Relaxed structures: AgCu2VSe4

In AgCu2VSe4, every Ag atom was replaced by Na or Au. Each began in the structure of AgCu2VSe4, and the atoms and the lattice relaxed within its symmetry.

AgCu2VSe4 (P-42m), relaxed in r2SCAN (our DFT code):
{"group": "P-42m", "cell": {"a": 5.614, "c": 6.081}, "sites": [["Ag", "1a", 0, 0, 0], ["Cu", "2f", 0, 0.5, 0.5], ["Se", "4n", 0.2466, 0.2466, 0.2834], ["V", "1c", 0, 0, 0.5]]}

AgCu2VSe4 (P-42m), relaxed in TM (VASP):
{"group": "P-42m", "cell": {"a": 5.529, "c": 5.956}, "sites": [["Ag", "1a", 0, 0, 0], ["Cu", "2f", 0, 0.5, 0.5], ["Se", "4n", 0.2528, 0.2528, 0.2767], ["V", "1c", 0, 0, 0.5]]}

NaCu2VSe4 (P-42m), unstable to distortion according to a learned potential, relaxed in r2SCAN (our DFT code):
{"group": "P-42m", "cell": {"a": 5.569, "c": 7.101}, "sites": [["Cu", "2f", 0, 0.5, 0.5], ["Na", "1a", 0, 0, 0], ["Se", "4n", 0.2405, 0.2405, 0.3091], ["V", "1c", 0, 0, 0.5]]}

NaCu2VSe4 (P-42m), unstable to distortion according to a learned potential, relaxed in PBEsol (VASP):
{"group": "P-42m", "cell": {"a": 5.507, "c": 7.092}, "sites": [["Cu", "2f", 0, 0.5, 0.5], ["Na", "1a", 0, 0, 0], ["Se", "4n", 0.2431, 0.2431, 0.3088], ["V", "1c", 0, 0, 0.5]]}

NaCu2VSe4 (P-42m), unstable to distortion according to a learned potential, relaxed in TM (VASP):
{"group": "P-42m", "cell": {"a": 5.478, "c": 7.015}, "sites": [["Cu", "2f", 0, 0.5, 0.5], ["Na", "1a", 0, 0, 0], ["Se", "4n", 0.2453, 0.2453, 0.3041], ["V", "1c", 0, 0, 0.5]]}

AuCu2VSe4 (P-42m), relaxed in r2SCAN (our DFT code):
{"group": "P-42m", "cell": {"a": 5.637, "c": 5.887}, "sites": [["Au", "1a", 0, 0, 0], ["Cu", "2f", 0, 0.5, 0.5], ["Se", "4n", 0.2484, 0.2484, 0.2785], ["V", "1c", 0, 0, 0.5]]}

AuCu2VSe4 (P-42m), relaxed in PBEsol (VASP):
{"group": "P-42m", "cell": {"a": 5.573, "c": 5.813}, "sites": [["Au", "1a", 0, 0, 0], ["Cu", "2f", 0, 0.5, 0.5], ["Se", "4n", 0.2513, 0.2513, 0.2751], ["V", "1c", 0, 0, 0.5]]}

AuCu2VSe4 (P-42m), relaxed in TM (VASP):
{"group": "P-42m", "cell": {"a": 5.544, "c": 5.793}, "sites": [["Au", "1a", 0, 0, 0], ["Cu", "2f", 0, 0.5, 0.5], ["Se", "4n", 0.2549, 0.2549, 0.2725], ["V", "1c", 0, 0, 0.5]]}

AuCu2VSe4 (P-42m), held on the lattice of AgCu2VSe4, relaxed in r2SCAN (our DFT code):
{"group": "P-42m", "cell": {"a": 5.614, "c": 6.081}, "sites": [["Au", "1a", 0, 0, 0], ["Cu", "2f", 0, 0.5, 0.5], ["Se", "4n", 0.2466, 0.2466, 0.2814], ["V", "1c", 0, 0, 0.5]]}

AuCu2VSe4 (P-42m), held on the lattice of AgCu2VSe4, relaxed in PBEsol (VASP):
{"group": "P-42m", "cell": {"a": 5.554, "c": 5.951}, "sites": [["Au", "1a", 0, 0, 0], ["Cu", "2f", 0, 0.5, 0.5], ["Se", "4n", 0.25, 0.25, 0.2771], ["V", "1c", 0, 0, 0.5]]}

AuCu2VSe4 (P-42m), held on the lattice of AgCu2VSe4, relaxed in TM (VASP):
{"group": "P-42m", "cell": {"a": 5.529, "c": 5.956}, "sites": [["Au", "1a", 0, 0, 0], ["Cu", "2f", 0, 0.5, 0.5], ["Se", "4n", 0.253, 0.253, 0.2752], ["V", "1c", 0, 0, 0.5]]}
